Relaxed point defects in AgInC2O6 (R-3)

Each is one defect in a periodic cell, named by the atoms that it adds and removes. Nearby atoms may have rearranged, and its site needn't be the most stable one. Unless it was free, the lattice is the bulk crystal's, which may come from another functional.

N in place of one O atom (Ag8C16In8NO47, charge -1), loosely relaxed in r2SCAN:
80
Lattice="-4.9205 -8.5226 0 -9.8411 0 0 -4.9205 -2.8409 -11.2247" pbc="T T T"
Ag -9.817 -11.328 -11.164
Ag -12.277 -7.109 -11.194
Ag -7.382 -7.117 -11.187
Ag -9.894 -2.841 -11.177
O -11.123 -5.51 -9.76
C -12.293 -9.957 -9.698
O -13.581 -9.844 -9.706
O -11.544 -8.918 -9.739
O -14.221 -6.842 -9.748
O -9.312 -6.829 -9.732
C -14.758 -5.67 -9.699
C -9.84 -5.658 -9.704
O -6.201 -5.557 -9.707
O -14.013 -4.619 -9.701
O -9.091 -4.603 -9.69
O -6.835 -2.612 -9.704
C -17.247 -9.919 -9.57
O -8.687 -9.781 -9.552
O -16.482 -8.879 -9.633
O -11.802 -2.577 -9.6
In -14.715 -8.5 -8.434
In -12.302 -4.318 -8.375
In -7.372 -4.258 -8.427
In -9.9 -8.446 -8.312
O -15.288 -10.161 -7.165
O -10.398 -10.245 -7.156
O -13.012 -8.17 -7.23
O -8.039 -8.17 -7.17
O -15.885 -7.173 -7.204
C -12.265 -7.068 -7.206
N -10.977 -7.076 -7.18
C -7.331 -7.099 -7.214
O -12.97 -5.932 -7.177
O -7.904 -5.943 -7.219
O -10.539 -3.865 -7.218
O -5.631 -3.948 -7.208
O -8.529 -2.904 -7.209
C -4.913 -2.875 -7.186
C -9.818 -2.805 -7.216
O -13.468 -2.97 -7.143
Ag -12.292 -9.853 -5.666
Ag -9.933 -5.79 -5.693
Ag -17.222 -9.944 -5.649
Ag -14.739 -5.707 -5.614
O -6.83 -5.438 -4.051
O -8.697 -4.208 -4.082
C -14.756 -8.532 -4.001
O -11.134 -8.457 -3.974
C -9.847 -8.536 -3.981
O -6.201 -8.444 -4.027
O -14.039 -7.461 -3.995
O -9.135 -7.465 -3.984
O -11.734 -5.403 -3.957
C -12.314 -4.256 -3.99
C -7.409 -4.283 -4.046
O -3.76 -4.178 -4.021
O -11.602 -3.181 -4.041
O -6.698 -3.207 -4.047
O -9.265 -1.166 -4.032
O -4.359 -1.172 -4.034
In -12.296 -7.105 -2.773
In -7.38 -7.115 -2.799
In -9.849 -2.86 -2.829
In -4.945 -2.847 -2.819
O -7.949 -8.796 -1.565
O -5.649 -6.763 -1.555
O -8.553 -5.771 -1.576
C -9.838 -5.68 -1.57
C -4.929 -5.693 -1.579
O -10.4 -4.518 -1.557
O -5.5 -4.537 -1.589
O -8.114 -2.5 -1.585
O -3.198 -2.499 -1.576
O -11.023 -1.532 -1.581
O -6.107 -1.526 -1.565
C -7.393 -1.433 -1.581
C -2.467 -1.436 -1.591
O -12.873 -8.792 -1.541
O -10.566 -6.745 -1.524
O -13.485 -5.781 -1.542

N in place of one O atom (Ag8C16In8NO47, charge +1), loosely relaxed in r2SCAN:
80
Lattice="-4.9205 -8.5226 0 -9.8411 0 0 -4.9205 -2.8409 -11.2247" pbc="T T T"
O -16.474 -8.816 -9.653
O -6.177 -5.564 -9.659
O -6.78 -2.529 -9.667
C -17.209 -9.88 -9.6
C -12.268 -9.892 -9.622
O -13.558 -9.813 -9.644
O -8.651 -9.786 -9.583
O -11.558 -8.816 -9.603
O -14.136 -6.776 -9.606
O -9.251 -6.792 -9.608
C -14.731 -5.629 -9.62
C -9.838 -5.644 -9.579
O -9.136 -4.558 -9.629
O -14.024 -4.547 -9.637
O -11.718 -2.519 -9.614
O -11.127 -5.585 -9.536
In -14.718 -8.48 -8.429
In -12.303 -4.191 -8.385
In -7.353 -4.22 -8.447
In -9.837 -8.446 -8.337
O -15.272 -10.157 -7.166
O -8.015 -8.14 -7.175
O -15.872 -7.125 -7.159
C -7.324 -7.062 -7.171
O -5.631 -3.879 -7.193
O -8.52 -2.917 -7.181
C -9.799 -2.799 -7.168
C -4.917 -2.806 -7.175
O -10.406 -10.17 -7.141
O -12.988 -8.061 -7.111
O -7.902 -5.902 -7.138
O -10.553 -3.854 -7.1
O -13.469 -2.89 -7.137
C -12.236 -7.008 -6.998
O -12.776 -5.82 -6.961
N -10.941 -7.174 -6.844
Ag -9.906 -5.714 -5.726
Ag -12.309 -9.899 -5.631
Ag -14.74 -5.684 -5.627
Ag -12.304 -1.433 -5.613
O -8.744 -4.254 -4.275
O -6.882 -5.511 -4.191
C -7.444 -4.35 -4.17
C -14.772 -8.576 -4.057
O -6.219 -8.486 -4.087
O -9.151 -7.51 -4.122
O -11.772 -5.483 -4.078
C -12.334 -4.319 -4.063
O -3.784 -4.226 -4.088
O -11.619 -3.25 -4.077
O -6.743 -3.278 -4.09
O -9.289 -1.219 -4.094
O -4.394 -1.218 -4.076
C -9.878 -8.577 -4.046
O -11.161 -8.495 -3.993
O -14.051 -7.509 -4.045
In -7.402 -7.163 -2.854
In -9.864 -2.899 -2.866
In -12.326 -7.15 -2.781
In -4.97 -2.894 -2.834
O -8.56 -5.783 -1.676
O -12.903 -8.85 -1.564
O -7.984 -8.835 -1.619
O -10.56 -6.794 -1.58
O -5.67 -6.812 -1.601
O -13.51 -5.813 -1.579
C -9.848 -5.717 -1.643
C -4.956 -5.737 -1.619
O -10.431 -4.565 -1.629
O -5.537 -4.583 -1.628
O -8.141 -2.56 -1.619
O -3.22 -2.541 -1.594
O -11.048 -1.561 -1.627
O -6.132 -1.583 -1.571
C -7.418 -1.488 -1.604
C -2.492 -1.473 -1.63
Ag -4.919 -8.514 -0.008
Ag -7.37 -4.27 -0.007
Ag -2.473 -4.261 -0.02
Ag -4.93 -0.002 -0.011

N in place of one O atom (Ag8C16In8NO47, atomic moments summing to 0.8 μB), loosely relaxed in r2SCAN:
80
Lattice="-4.9205 -8.5226 0 -9.8411 0 0 -4.9205 -2.8409 -11.2247" pbc="T T T"
Ag -9.836 -11.353 -11.223
O -13.561 -9.818 -9.664
O -16.468 -8.841 -9.66
O -14.166 -6.8 -9.667
C -14.737 -5.643 -9.651
O -6.183 -5.556 -9.679
O -14.016 -4.571 -9.657
O -6.795 -2.554 -9.669
C -17.209 -9.899 -9.61
C -12.273 -9.911 -9.639
O -8.651 -9.796 -9.595
O -11.548 -8.846 -9.638
O -9.251 -6.806 -9.644
C -9.824 -5.651 -9.616
O -11.112 -5.574 -9.597
O -9.111 -4.574 -9.647
O -11.73 -2.543 -9.631
In -14.724 -8.481 -8.442
In -9.837 -8.446 -8.359
In -12.289 -4.222 -8.41
In -7.354 -4.239 -8.445
O -15.28 -10.164 -7.185
O -10.394 -10.188 -7.168
O -8.027 -8.149 -7.181
O -15.883 -7.131 -7.204
C -7.331 -7.07 -7.201
O -7.915 -5.913 -7.174
O -5.624 -3.895 -7.192
O -13.46 -2.911 -7.153
O -8.521 -2.91 -7.189
C -9.804 -2.804 -7.189
C -4.907 -2.822 -7.19
O -13.029 -8.104 -7.15
C -12.265 -7.052 -7.093
O -12.808 -5.867 -7.11
O -10.543 -3.864 -7.14
N -10.967 -7.229 -6.932
Ag -9.914 -5.744 -5.733
Ag -12.29 -9.911 -5.621
Ag -14.752 -5.686 -5.617
Ag -12.298 -1.423 -5.619
O -8.733 -4.227 -4.159
O -6.223 -8.458 -4.066
O -9.155 -7.498 -4.067
O -6.871 -5.474 -4.101
C -7.439 -4.316 -4.088
O -11.612 -3.232 -4.069
O -6.726 -3.244 -4.051
O -9.296 -1.194 -4.071
O -4.385 -1.208 -4.057
C -14.777 -8.553 -4.039
C -9.872 -8.569 -4.018
O -11.157 -8.492 -3.98
O -14.054 -7.487 -4.037
O -11.76 -5.462 -4.048
C -12.329 -4.302 -4.035
O -3.776 -4.217 -4.04
In -12.323 -7.135 -2.781
In -7.41 -7.142 -2.824
In -9.862 -2.88 -2.84
In -4.964 -2.879 -2.812
O -12.887 -8.827 -1.562
O -7.975 -8.818 -1.597
O -10.578 -6.775 -1.562
O -5.674 -6.795 -1.586
O -13.505 -5.815 -1.561
O -8.57 -5.787 -1.617
C -9.857 -5.705 -1.61
C -4.951 -5.725 -1.598
O -5.52 -4.566 -1.595
O -10.429 -4.547 -1.603
O -8.142 -2.535 -1.594
O -3.217 -2.523 -1.584
O -6.126 -1.574 -1.556
O -11.044 -1.549 -1.61
C -7.411 -1.47 -1.589
C -2.488 -1.458 -1.614
Ag -7.367 -4.263 0
Ag -2.463 -4.264 -0.009
Ag -4.934 -0.003 -0.001
